Relaxed point defects in InAlO3 (P63/mmc)

Each is one defect in a periodic cell, named by the atoms that it adds and removes. Nearby atoms may have rearranged, and its site needn't be the most stable one. Unless it was free, the lattice is the bulk crystal's, which may come from another functional.

O in place of one In atom (Al18In17O55, charge +2, atomic moments summing to 0.9 μB), loosely relaxed in r2SCAN:
90
Lattice="9.7529 0 0 4.8764 8.4462 0 0 0 11.8735" pbc="T T T"
In 4.878 2.792 0.002
In 9.752 5.616 0.011
In 8.102 8.422 0.001
In 11.402 8.424 0.001
In 6.568 5.591 0.081
In 12.934 5.595 0.087
O 4.874 4.73 1.048
O 3.215 1.862 1.062
O 6.533 1.86 1.066
O 8.156 4.631 1.102
O 11.343 4.628 1.101
O 6.536 7.443 1.109
O 12.954 7.446 1.112
O 9.749 7.494 1.079
O 9.77 1.952 1.191
O 9.743 0.015 2.936
O 4.87 2.813 2.888
Al 3.253 1.87 2.955
Al 6.492 1.873 2.961
Al 9.739 1.884 3.026
O 8.114 2.808 2.998
O 11.372 2.807 2.991
Al 4.871 4.681 2.953
Al 8.143 4.68 2.975
Al 11.352 4.687 2.972
O 6.507 5.619 2.955
O 9.747 5.626 2.955
O 12.987 5.618 2.954
Al 6.505 7.512 2.961
Al 9.746 7.494 2.961
Al 12.984 7.51 2.96
O 8.127 8.444 2.957
O 11.363 8.445 2.961
O 3.262 1.89 4.833
O 6.474 1.887 4.84
O 4.873 4.658 4.81
O 8.15 4.692 4.845
O 11.349 4.687 4.841
O 6.491 7.523 4.81
O 9.748 7.483 4.848
O 13.003 7.521 4.81
O 9.75 1.886 4.857
In 12.989 5.622 5.848
In 9.749 0.016 5.9
In 1.636 2.824 5.939
In 8.11 2.824 5.933
In 6.512 5.622 5.85
In 8.132 8.443 5.91
In 11.366 8.443 5.914
In 4.873 2.819 5.982
In 9.75 5.631 6.003
O 4.875 6.555 6.898
O 1.636 0.938 6.996
O 4.873 0.926 7.038
O 8.115 0.941 6.996
O 3.243 3.796 7.049
O 6.507 3.796 7.049
O 8.087 6.565 7.047
O 11.418 6.564 7.046
O 9.753 3.73 7.052
Al 4.877 6.606 8.667
Al 1.62 0.922 8.837
Al 8.134 0.926 8.839
O 4.876 8.422 8.796
O 3.242 0.007 8.921
O 6.515 0.01 8.921
Al 4.877 0.94 8.913
O 1.648 2.79 8.933
O 4.879 2.815 8.911
O 8.11 2.794 8.93
Al 9.752 3.742 8.914
Al 3.278 3.766 8.917
Al 6.48 3.764 8.918
O 9.754 5.631 8.906
Al 8.109 6.575 8.917
Al 11.397 6.576 8.916
O 3.346 5.686 8.974
O 6.409 5.685 8.974
O 1.578 0.872 10.726
O 8.179 0.885 10.731
O 4.876 0.923 10.788
O 9.754 3.729 10.784
O 3.255 3.777 10.793
O 6.505 3.772 10.796
O 8.11 6.54 10.786
O 11.395 6.542 10.785
O 4.878 6.965 10.885
O 4.882 8.082 11.543
In 1.609 2.751 11.826
In 8.152 2.751 11.849

O in place of one In atom (Al18In17O55, charge -2, atomic moments summing to 0.9 μB), loosely relaxed in r2SCAN:
90
Lattice="9.7529 0 0 4.8764 8.4462 0 0 0 11.8735" pbc="T T T"
In 1.567 2.714 0.013
In 8.165 2.761 0.003
In 9.759 5.63 0.007
In 6.557 5.642 0.141
In 12.95 5.599 0.087
O 3.277 1.895 1.113
O 6.473 1.898 1.119
O 11.346 4.637 1.117
O 4.862 4.692 1.101
O 8.166 4.65 1.123
O 9.763 7.513 1.085
O 9.73 2.039 1.166
O 6.704 7.411 1.179
O 12.8 7.361 1.177
Al 9.749 1.865 2.931
Al 6.518 7.507 2.94
Al 9.761 7.521 2.948
O 3.286 0.032 3.035
O 6.485 0.026 3.01
Al 3.26 1.883 2.973
Al 6.489 1.88 2.976
O 1.653 2.796 3.021
O 4.874 2.822 3.012
O 8.091 2.807 3.042
Al 4.874 4.674 2.978
Al 8.131 4.668 2.977
Al 11.37 4.658 2.97
O 3.251 5.579 3.028
O 6.494 5.58 3.001
O 9.755 5.632 2.994
Al 12.995 7.502 2.952
O 4.871 8.425 2.977
O 9.757 1.883 4.84
O 6.513 7.502 4.829
O 12.987 7.514 4.839
O 3.255 1.892 4.878
O 6.487 1.872 4.874
O 4.887 4.688 4.859
O 8.136 4.694 4.852
O 11.363 4.673 4.851
O 9.768 7.503 4.859
In 3.256 0.001 5.924
In 9.755 0.02 5.879
In 8.124 2.818 5.929
In 6.511 5.631 5.92
In 9.757 5.632 5.932
In 13 5.628 5.876
In 6.501 0 5.972
In 1.63 2.815 5.971
In 4.878 2.819 5.955
O 1.625 0.929 7.026
O 8.135 0.948 7.026
O 4.87 0.951 7.033
O 3.272 3.789 7.034
O 6.49 3.769 7.028
O 9.751 3.763 7.004
O 11.405 6.542 7.011
O 4.873 6.601 6.963
O 8.127 6.561 7.008
O 8.135 2.888 8.836
O 11.384 2.869 8.832
O 6.486 5.66 8.844
Al 4.886 6.607 8.781
O 8.151 8.412 8.844
O 11.357 8.408 8.83
O 9.747 0.012 8.89
Al 4.876 0.917 8.922
Al 1.647 0.955 8.92
Al 8.103 0.972 8.915
O 4.882 2.819 8.916
Al 3.258 3.781 8.92
Al 6.506 3.779 8.924
Al 9.757 3.779 8.896
O 9.763 5.645 8.856
O 3.292 5.671 8.889
Al 8.135 6.569 8.903
Al 11.391 6.565 8.9
O 1.827 1.052 10.679
O 7.844 1.137 10.66
O 9.763 3.776 10.748
O 5.039 6.506 10.7
O 4.874 0.906 10.772
O 3.25 3.802 10.783
O 6.49 3.835 10.79
O 8.144 6.534 10.755
O 11.387 6.532 10.757
O 4.467 7.695 11.206
In 4.879 2.795 11.825
In 6.575 0.002 11.863
In 8.064 8.443 11.86

Al in place of one O atom (Al19In18O53, charge +1), loosely relaxed in r2SCAN:
90
Lattice="9.7529 0 0 4.8764 8.4462 0 0 0 11.8735" pbc="T T T"
In 6.511 0.009 0.047
In 1.63 2.802 0.049
In 3.263 5.633 0.05
In 6.49 5.633 0.049
In 3.243 0.01 0.051
In 8.124 2.803 0.051
O 3.256 1.879 1.14
O 6.498 1.878 1.14
O 4.877 4.687 1.14
O 8.15 4.706 1.101
O 11.355 4.703 1.102
O 9.753 7.481 1.102
O 9.754 1.853 1.306
O 6.482 7.519 1.308
O 13.017 7.515 1.305
Al 14.627 8.443 1.475
Al 3.257 1.88 3.009
Al 6.496 1.88 3.009
O 8.104 2.866 3.015
O 11.4 2.864 3.018
Al 4.877 4.684 3.009
Al 8.133 4.695 2.986
Al 11.372 4.695 2.986
O 6.535 5.584 3.018
O 9.752 5.63 3.021
O 12.971 5.585 3.017
Al 9.753 7.5 2.986
O 8.182 8.44 3.017
O 11.323 8.44 3.02
Al 9.752 2.084 3.118
O 4.876 2.814 3.052
Al 6.683 7.402 3.119
Al 12.826 7.404 3.118
O 3.215 1.855 4.867
O 6.539 1.857 4.867
O 9.752 1.869 4.887
O 4.877 4.734 4.867
O 8.124 4.689 4.869
O 11.383 4.69 4.869
O 6.495 7.511 4.887
O 9.752 7.512 4.869
O 13.011 7.51 4.888
In 0.001 0 5.948
In 4.878 2.816 5.861
In 9.754 5.631 5.897
In 3.28 0.001 5.994
In 6.475 0.001 5.989
In 1.641 2.84 5.991
In 8.113 2.84 5.994
In 3.238 5.607 5.993
In 6.516 5.606 5.991
O 1.618 0.935 7.015
O 8.137 0.933 7.015
O 4.879 0.996 7.034
O 3.301 3.726 7.034
O 6.454 3.727 7.034
O 9.755 3.785 7.025
O 4.878 6.58 7.014
O 8.155 6.555 7.025
O 11.352 6.556 7.025
Al 1.75 1.011 8.822
Al 8.005 1.011 8.82
O 8.132 2.864 8.822
O 11.379 2.864 8.825
O 6.547 5.611 8.823
O 12.963 5.611 8.821
Al 4.878 6.426 8.82
O 8.169 8.423 8.823
O 11.341 8.422 8.825
O 0.002 0.001 8.893
Al 4.878 0.939 8.919
Al 3.252 3.755 8.919
Al 6.505 3.756 8.92
Al 9.755 3.763 8.899
Al 8.136 6.567 8.899
Al 11.372 6.566 8.899
O 4.879 2.817 8.978
O 9.754 5.632 8.99
O 1.889 1.09 10.642
O 7.862 1.094 10.639
O 4.877 6.258 10.637
O 4.877 0.904 10.797
O 9.754 3.685 10.8
O 3.222 3.772 10.797
O 6.536 3.773 10.797
O 8.068 6.606 10.8
O 11.439 6.603 10.799
In 4.874 8.443 10.96
In 4.877 2.816 11.81
In 9.753 5.631 11.807

Al in place of one O atom (Al19In18O53, charge +3), loosely relaxed in r2SCAN:
90
Lattice="9.7529 0 0 4.8764 8.4462 0 0 0 11.8735" pbc="T T T"
In 3.251 0.001 0.023
In 6.5 0 0.022
In 4.876 2.814 0.04
In 3.26 5.64 0.009
In 6.492 5.64 0.011
In 9.753 0.011 0.059
O 3.156 1.92 1.079
O 6.593 1.919 1.078
O 8.339 4.582 1.139
O 11.167 4.58 1.135
O 4.875 4.699 1.105
O 6.501 7.501 1.115
O 9.751 7.475 1.095
O 13.003 7.502 1.113
Al 9.75 3.447 1.599
O 9.751 0.063 2.898
Al 3.264 1.84 2.917
Al 6.485 1.84 2.917
O 4.874 2.782 2.924
O 8.43 2.834 2.889
O 11.071 2.834 2.889
O 6.52 5.623 2.934
O 12.982 5.623 2.937
O 11.371 8.44 2.949
Al 4.875 4.681 2.96
O 9.752 5.6 3.03
Al 6.509 7.509 2.975
Al 9.751 7.506 2.954
Al 12.994 7.509 2.975
O 8.13 8.441 2.95
Al 8.098 4.774 3.104
Al 11.405 4.773 3.104
Al 9.751 1.73 3.448
O 3.152 1.937 4.753
O 6.598 1.936 4.753
O 4.877 4.698 4.804
O 6.452 7.527 4.829
O 9.752 7.504 4.81
O 13.052 7.529 4.828
O 8.111 4.66 4.897
O 11.393 4.659 4.897
O 9.752 1.837 5.139
In 3.25 0.013 5.876
In 6.503 0.012 5.878
In 4.876 2.817 5.851
In 3.263 5.638 5.953
In 6.49 5.638 5.957
In 9.753 5.662 5.965
In 1.66 2.832 6.087
In 8.093 2.832 6.086
In 4.876 8.396 6.156
O 1.698 0.932 7.048
O 8.057 0.932 7.047
O 4.877 0.972 6.953
O 3.297 3.757 7.036
O 6.457 3.756 7.037
O 8.115 6.593 7.004
O 11.394 6.591 7.004
O 9.753 3.797 7.064
O 4.877 6.502 7.052
O 4.879 8.435 8.807
O 3.292 0.006 8.905
O 6.463 0.005 8.903
Al 1.656 0.89 8.879
Al 4.877 0.948 8.883
Al 8.099 0.889 8.878
O 4.878 2.802 8.929
Al 3.297 3.776 8.893
Al 6.459 3.775 8.894
Al 9.754 3.809 8.868
O 6.511 5.639 8.902
O 12.999 5.639 8.904
O 9.755 5.699 8.91
Al 4.878 6.555 8.938
Al 8.116 6.6 8.88
Al 11.392 6.599 8.879
O 1.647 2.808 8.96
O 8.11 2.807 8.959
O 1.614 0.812 10.737
O 8.138 0.809 10.734
O 9.753 3.861 10.688
O 4.876 0.951 10.825
O 3.294 3.799 10.785
O 6.462 3.799 10.785
O 4.877 6.594 10.801
O 8.066 6.585 10.785
O 11.44 6.585 10.784
In 1.656 2.748 11.51
In 8.097 2.744 11.51
In 9.753 5.74 11.671

Al in place of one O atom (Al19In18O53, charge +5), loosely relaxed in r2SCAN:
90
Lattice="9.7529 0 0 4.8764 8.4462 0 0 0 11.8735" pbc="T T T"
In 1.671 2.826 0.098
In 8.131 2.826 0.108
In 3.269 5.593 0.102
In 11.375 8.443 0.109
O 6.304 7.626 1.046
O 8.143 4.743 1.137
O 11.353 4.711 1.138
O 9.72 7.476 1.14
O 3.26 1.826 1.159
O 6.52 1.868 1.161
O 4.929 4.708 1.158
O 9.76 1.696 1.298
O 13.166 7.599 1.273
Al 9.732 0.013 1.626
Al 6.707 7.378 2.815
Al 3.262 1.871 3.031
Al 6.51 1.87 3.026
O 1.661 2.859 2.991
O 8.151 2.87 2.993
Al 4.888 4.682 3.031
Al 8.159 4.713 3.024
Al 11.388 4.698 3.021
O 3.24 5.588 2.988
Al 9.758 7.473 3.025
O 11.362 8.393 2.995
O 4.878 2.811 3.073
O 9.772 5.621 3.076
O 6.563 5.675 3.063
O 8.106 8.364 3.065
Al 9.789 2.174 3.18
Al 12.811 7.342 3.193
O 5.155 8.223 3.31
O 3.209 1.805 4.884
O 6.573 1.837 4.866
O 9.764 1.899 4.924
O 8.101 4.691 4.901
O 11.419 4.672 4.891
O 4.917 4.764 4.886
O 9.74 7.537 4.901
O 12.979 7.481 4.948
In 4.896 2.806 5.832
In 9.776 5.622 5.904
In 9.671 0.046 5.967
In 8.127 2.829 6.039
In 11.364 8.444 6.043
In 3.389 0.048 6.121
In 1.656 2.84 6.052
In 6.533 5.489 6.117
In 3.244 5.593 6.063
O 1.615 0.838 6.957
O 3.339 3.702 7.049
O 4.966 6.629 6.959
O 8.114 6.58 7.008
O 8.135 0.94 7.066
O 4.944 1.028 7.092
O 6.465 3.654 7.09
O 9.755 3.789 7.071
O 11.346 6.555 7.077
Al 1.734 0.977 8.814
O 1.655 2.806 8.835
O 3.279 5.617 8.831
Al 4.905 6.457 8.812
O 3.298 0.001 8.859
Al 8.044 0.993 8.876
O 8.147 2.819 8.922
Al 3.289 3.735 8.934
Al 9.769 3.741 8.946
O 6.534 5.595 8.861
Al 8.146 6.563 8.925
Al 11.4 6.569 8.948
O 4.91 8.43 8.899
O 11.39 8.438 8.923
Al 4.92 0.96 8.958
O 4.891 2.814 9.031
Al 6.512 3.712 8.957
O 9.762 5.629 9.047
O 1.754 1.021 10.727
O 4.876 6.412 10.722
O 4.923 0.916 10.826
O 8.073 0.978 10.798
O 6.549 3.727 10.825
O 3.239 3.766 10.826
O 8.064 6.612 10.815
O 9.781 3.647 10.866
O 11.488 6.604 10.864
In 4.931 8.411 10.982
In 9.768 5.626 11.817
In 3.309 0.019 11.86
In 4.889 2.811 11.861
In 6.519 5.574 11.857

Al in place of one O atom (Al19In18O53, charge -1), loosely relaxed in r2SCAN:
90
Lattice="9.7529 0 0 4.8764 8.4462 0 0 0 11.8735" pbc="T T T"
In 4.904 2.812 0.032
In 6.527 5.636 0.023
In 6.573 0.009 0.056
In 0.11 0.177 0.118
In 1.556 2.66 0.082
In 9.793 5.587 0.064
O 3.342 1.793 1.093
O 4.912 4.686 1.133
O 11.415 4.665 1.123
O 6.645 7.482 1.099
O 9.798 7.502 1.101
O 13.039 7.492 1.127
O 6.476 1.85 1.277
O 8.138 4.784 1.288
Al 8.065 2.887 1.6
O 1.681 2.769 2.948
Al 3.233 1.844 2.966
Al 9.871 1.821 3.024
O 4.709 2.822 3.037
Al 4.914 4.682 3.003
Al 11.384 4.678 2.977
O 3.266 5.628 3.049
O 9.777 5.67 3.028
Al 9.794 7.502 2.985
Al 13.025 7.522 2.977
Al 6.531 7.558 2.964
O 4.947 8.434 2.952
O 8.173 8.434 3.044
O 11.368 8.436 3.032
Al 6.24 1.86 3.131
O 7.256 3.336 3.128
Al 8.022 4.962 3.135
O 6.414 5.792 3.054
O 9.725 1.905 4.837
O 11.366 4.646 4.846
O 13.048 7.56 4.845
O 6.431 1.805 4.935
O 3.229 1.878 4.877
O 4.948 4.659 4.878
O 8.17 4.819 4.935
O 9.803 7.494 4.884
O 6.501 7.558 4.876
In 8.097 2.853 5.825
In 3.285 5.627 5.818
In 8.164 8.442 5.886
In 0.023 0.007 5.988
In 1.649 2.816 5.985
In 4.851 2.819 6.019
In 6.497 5.68 6.005
In 9.804 5.653 6.023
In 11.4 8.417 6.016
O 1.681 0.924 7.004
O 4.875 0.937 7.026
O 8.159 1.002 7.001
O 6.553 3.748 7.029
O 9.734 3.72 6.996
O 3.266 3.824 7.038
O 11.491 6.523 7.02
O 4.842 6.553 7.038
O 8.138 6.597 7.025
Al 8.168 0.824 8.811
Al 1.72 0.908 8.844
O 1.695 2.79 8.782
O 4.877 2.798 8.833
Al 9.896 3.805 8.806
O 6.53 5.67 8.843
O 9.807 5.669 8.762
O 4.949 8.437 8.795
O 11.388 8.408 8.768
Al 4.92 0.919 8.89
O 8.175 2.819 8.946
Al 3.276 3.747 8.944
Al 6.449 3.806 8.857
Al 4.91 6.585 8.948
Al 8.18 6.567 8.887
Al 11.425 6.56 8.924
O 8.237 8.4 8.869
O 3.294 5.627 8.981
O 8.126 0.645 10.604
O 1.824 0.868 10.623
O 10.062 3.931 10.598
O 6.344 3.858 10.677
O 5.003 0.952 10.762
O 3.252 3.701 10.812
O 8.2 6.475 10.757
O 4.934 6.635 10.816
O 11.379 6.585 10.785
In 8.276 2.762 11.079
In 3.286 5.627 11.817
In 8.207 8.413 11.792

Al in place of one O atom (Al19In18O53, charge +2, atomic moments summing to 0.8 μB), loosely relaxed in r2SCAN:
90
Lattice="9.7529 0 0 4.8764 8.4462 0 0 0 11.8735" pbc="T T T"
In 6.491 0.014 0.05
In 3.262 0.015 0.055
In 1.644 2.817 0.051
In 8.111 2.818 0.055
In 3.258 5.614 0.054
In 6.496 5.614 0.052
O 3.257 1.882 1.128
O 6.495 1.88 1.128
O 4.878 4.684 1.129
O 8.165 4.715 1.095
O 11.34 4.712 1.096
O 9.754 7.464 1.096
O 13.082 7.553 1.248
O 9.754 1.781 1.252
O 6.418 7.555 1.252
Al 14.627 8.444 1.592
Al 3.258 1.88 2.998
Al 6.494 1.881 2.998
O 4.876 2.814 3.04
O 8.113 2.867 2.974
O 11.39 2.865 2.978
Al 4.877 4.682 2.999
Al 8.14 4.699 2.982
Al 11.365 4.699 2.982
O 6.54 5.591 2.977
O 9.752 5.629 3.026
O 12.966 5.592 2.975
Al 9.753 7.491 2.982
O 8.177 8.431 2.974
O 11.327 8.432 2.979
Al 9.751 2.115 3.118
Al 6.708 7.386 3.118
Al 12.799 7.388 3.118
O 3.209 1.851 4.851
O 6.545 1.854 4.851
O 9.751 1.876 4.881
O 4.876 4.741 4.851
O 8.118 4.685 4.861
O 11.39 4.686 4.86
O 6.501 7.508 4.881
O 9.751 7.52 4.86
O 13.004 7.505 4.882
In -0.001 0 5.947
In 4.878 2.816 5.852
In 9.754 5.631 5.899
In 3.277 0.003 6.001
In 6.478 0.003 5.996
In 1.64 2.836 5.996
In 8.114 2.836 6.001
In 3.241 5.608 6.001
In 6.513 5.608 5.997
O 1.613 0.933 7.014
O 8.14 0.931 7.015
O 4.879 0.996 7.032
O 3.301 3.725 7.031
O 6.454 3.727 7.032
O 9.756 3.786 7.036
O 4.879 6.584 7.014
O 8.156 6.554 7.036
O 11.351 6.556 7.036
Al 1.729 0.999 8.827
Al 8.026 1 8.826
O 8.127 2.846 8.847
O 6.529 5.615 8.85
O 12.983 5.614 8.847
Al 4.879 6.45 8.826
O 8.157 8.437 8.848
O 0.002 0.001 8.91
Al 4.878 0.945 8.913
O 11.385 2.846 8.851
Al 3.257 3.752 8.913
Al 6.5 3.753 8.913
Al 9.755 3.754 8.907
Al 8.129 6.571 8.907
Al 11.38 6.571 8.907
O 11.353 8.437 8.851
O 4.879 2.817 8.983
O 9.755 5.632 9.021
O 1.8 1.038 10.695
O 7.953 1.043 10.693
O 4.878 6.363 10.692
O 4.877 0.908 10.796
O 9.754 3.666 10.811
O 3.226 3.771 10.795
O 6.532 3.77 10.795
O 8.052 6.616 10.811
O 11.456 6.613 10.81
In 4.874 8.443 10.996
In 4.878 2.816 11.807
In 9.753 5.631 11.771

Al in place of one O atom (Al19In18O53, charge +4, atomic moments summing to 0.6 μB), loosely relaxed in r2SCAN:
90
Lattice="9.7529 0 0 4.8764 8.4462 0 0 0 11.8735" pbc="T T T"
In 3.3 0.011 0.016
In 6.522 5.585 0.016
In 6.496 0.003 0.102
In 1.669 2.823 0.097
In 8.125 2.826 0.101
In 3.27 5.596 0.1
O 8.153 4.727 1.135
O 11.356 4.71 1.128
O 9.738 7.476 1.137
O 6.348 7.602 1.118
O 3.263 1.836 1.155
O 6.523 1.869 1.154
O 4.922 4.701 1.155
O 13.179 7.601 1.231
O 9.765 1.685 1.27
Al 4.886 8.44 1.588
Al 3.271 1.88 3.026
Al 6.513 1.87 3.03
O 4.889 2.806 3.044
O 1.65 2.856 2.974
O 8.153 2.853 2.981
Al 4.885 4.672 3.027
Al 8.165 4.705 3.017
Al 11.385 4.701 3.016
O 3.239 5.603 2.971
Al 6.681 7.393 2.987
Al 9.771 7.473 3.017
O 11.382 8.402 2.979
O 9.774 5.621 3.05
O 6.555 5.652 3.05
O 8.122 8.384 3.052
Al 9.784 2.139 3.178
Al 12.842 7.367 3.196
O 5.064 8.267 3.285
O 3.218 1.839 4.87
O 6.561 1.843 4.874
O 9.768 1.904 4.927
O 4.893 4.741 4.872
O 8.133 4.676 4.884
O 11.418 4.674 4.882
O 9.771 7.519 4.883
O 12.973 7.475 4.957
In 9.75 0 5.941
In 4.896 2.806 5.881
In 9.78 5.619 5.921
In 1.657 2.838 6.043
In 8.127 2.833 6.046
In 6.539 5.589 6.012
In 8.179 8.438 6.007
In 3.247 5.592 6.056
In 11.361 8.443 6.056
O 1.629 0.896 7.005
O 8.165 0.925 7.04
O 4.923 6.587 7.007
O 4.877 0.98 7.065
O 3.32 3.712 7.066
O 6.473 3.732 7.064
O 9.77 3.786 7.082
O 11.354 6.542 7.089
O 8.164 6.553 7.056
Al 1.742 0.983 8.828
Al 8.044 0.993 8.844
Al 4.902 6.444 8.827
Al 4.898 0.946 8.939
O 1.656 2.816 8.884
O 8.14 2.824 8.9
Al 3.285 3.737 8.944
Al 6.513 3.736 8.937
Al 9.773 3.741 8.949
O 3.269 5.609 8.879
O 6.535 5.609 8.904
Al 8.147 6.562 8.938
O 4.904 8.433 8.903
O 8.161 8.439 8.907
O 11.382 8.443 8.899
O 4.898 2.809 9.003
Al 11.401 6.564 8.951
O 9.771 5.623 9.08
O 4.88 6.423 10.744
O 4.912 0.915 10.822
O 1.74 1.01 10.751
O 8.047 0.994 10.77
O 6.544 3.739 10.82
O 3.251 3.758 10.835
O 8.07 6.607 10.838
O 9.773 3.641 10.868
O 11.489 6.615 10.864
In 4.898 8.424 10.972
In 9.77 5.626 11.81
In 4.896 2.807 11.861

In in place of one O atom (Al18In19O53, charge +1), loosely relaxed in r2SCAN:
90
Lattice="9.7529 0 0 4.8764 8.4462 0 0 0 11.8735" pbc="T T T"
In 3.263 0.004 0.007
In 6.489 0.001 0.005
In 1.634 2.824 0.006
In 4.877 2.816 0.023
In 8.121 2.824 0.007
In 3.246 5.619 0.007
In 6.508 5.62 0.007
In 9.753 5.631 0.005
O 3.232 1.866 1.144
O 6.521 1.865 1.142
O 4.878 4.715 1.142
O 8.128 4.691 1.105
O 11.376 4.691 1.105
O 9.752 7.506 1.106
O 9.755 2.221 1.282
O 6.809 7.333 1.284
O 12.696 7.332 1.279
In 4.879 8.444 1.679
Al 3.271 1.889 3.018
Al 6.481 1.889 3.017
O 4.876 2.815 3.012
Al 4.876 4.668 3.017
Al 8.126 4.691 2.979
Al 11.378 4.692 2.979
O 9.751 5.63 2.976
Al 9.753 7.508 2.98
O 3.342 0.024 3.07
O 6.41 0.024 3.068
Al 9.751 2.252 3.092
O 1.69 2.882 3.07
O 8.06 2.883 3.067
O 3.226 5.539 3.066
O 6.527 5.537 3.068
Al 6.828 7.318 3.092
Al 12.681 7.321 3.09
O 9.751 1.865 4.836
O 6.491 7.512 4.836
O 13.014 7.511 4.837
O 3.245 1.873 4.883
O 6.509 1.874 4.882
O 4.875 4.7 4.882
O 8.159 4.71 4.875
O 11.347 4.711 4.874
O 9.753 7.471 4.875
In 0.001 0.002 5.92
In 4.878 2.817 5.945
In 3.276 0.004 5.961
In 6.479 0.004 5.959
In 1.64 2.835 5.959
In 8.113 2.834 5.962
In 3.242 5.608 5.963
In 6.511 5.607 5.961
In 9.754 5.631 5.983
O 1.607 0.928 7.003
O 8.148 0.928 7.003
O 4.878 0.962 7.032
O 3.27 3.742 7.032
O 6.485 3.744 7.033
O 9.755 3.738 7.02
O 4.878 6.593 7.002
O 8.115 6.578 7.02
O 11.392 6.579 7.02
Al 1.725 0.996 8.821
Al 8.031 0.996 8.82
O 8.126 2.849 8.844
O 11.384 2.85 8.845
O 6.531 5.613 8.843
O 12.979 5.612 8.841
Al 4.878 6.455 8.819
O 8.16 8.435 8.843
O 11.35 8.435 8.844
O 0.002 0.001 8.941
Al 4.878 0.945 8.911
O 4.879 2.818 8.918
Al 3.256 3.753 8.912
Al 6.501 3.753 8.913
Al 9.755 3.763 8.893
O 9.754 5.632 8.884
Al 8.136 6.567 8.892
Al 11.372 6.566 8.891
O 1.821 1.051 10.658
O 7.932 1.052 10.657
O 4.877 6.337 10.654
O 4.878 0.942 10.789
O 9.754 3.738 10.765
O 3.254 3.754 10.789
O 6.503 3.754 10.789
O 8.114 6.58 10.764
O 11.392 6.577 10.762
In 4.875 8.44 11.058

In in place of one O atom (Al18In19O53, charge +3), loosely relaxed in r2SCAN:
90
Lattice="9.7529 0 0 4.8764 8.4462 0 0 0 11.8735" pbc="T T T"
In 6.489 5.673 0.015
In 9.753 5.682 0.008
In 13.017 5.672 0.009
In 9.753 0.029 0.065
In 4.876 2.827 0.193
O 3.109 1.925 1.054
O 6.641 1.924 1.053
O 8.211 4.527 1.115
O 11.296 4.527 1.112
O 4.874 4.764 1.124
O 6.505 7.531 1.115
O 9.751 7.534 1.1
O 13 7.53 1.113
In 9.749 2.834 1.328
O 9.751 0.049 2.931
Al 3.228 1.856 2.94
Al 6.522 1.856 2.94
O 4.874 2.785 2.85
O 9.751 5.638 2.941
O 3.252 0.014 2.971
O 6.497 0.013 2.968
O 8.331 2.711 3.033
O 11.171 2.713 3.033
Al 4.875 4.701 2.969
Al 8.14 4.736 3.033
Al 11.363 4.735 3.034
O 6.541 5.636 2.965
O 12.961 5.636 2.97
Al 6.524 7.515 2.983
Al 9.751 7.528 2.966
Al 12.978 7.515 2.984
Al 9.752 1.68 3.58
O 3.217 1.938 4.797
O 6.534 1.937 4.797
O 4.877 4.678 4.8
O 9.753 7.488 4.817
O 6.447 7.561 4.847
O 13.056 7.563 4.846
O 8.154 4.661 4.861
O 11.349 4.661 4.861
O 9.753 1.809 5.243
In 3.262 0.012 5.872
In 6.491 0.012 5.874
In 4.877 2.817 5.924
In 6.505 5.655 5.88
In 13.002 5.655 5.877
In 9.753 5.657 5.991
In 1.677 2.847 6.062
In 8.076 2.847 6.06
In 4.877 8.388 6.245
O 4.877 0.938 6.986
O 3.278 3.811 7.02
O 6.477 3.81 7.02
O 4.877 6.469 7.044
O 8.108 6.593 7.01
O 11.401 6.591 7.01
O 1.735 0.957 7.071
O 8.021 0.958 7.07
O 9.753 3.767 7.08
O 0.002 -0.001 8.769
O 4.878 2.807 8.825
Al 6.416 3.826 8.85
Al 1.673 0.881 8.873
Al 8.082 0.881 8.872
Al 4.877 0.952 8.889
Al 3.339 3.825 8.85
Al 9.754 3.83 8.872
O 6.509 5.676 8.915
O 9.755 5.678 8.889
O 13.001 5.675 8.918
Al 4.878 6.569 8.932
Al 8.129 6.586 8.895
Al 11.379 6.587 8.895
O 11.335 8.437 8.95
O 1.686 2.846 8.993
O 8.069 2.846 8.992
O 8.173 8.436 8.952
O 1.596 0.84 10.722
O 8.156 0.838 10.72
O 9.752 3.819 10.723
O 3.448 3.865 10.734
O 6.305 3.869 10.734
O 4.877 1.022 10.824
O 8.122 6.547 10.814
O 11.384 6.549 10.813
O 4.878 6.645 10.795
In 1.821 2.818 11.302
In 7.929 2.818 11.299
In 3.26 0.005 11.863
In 6.492 0.005 11.863
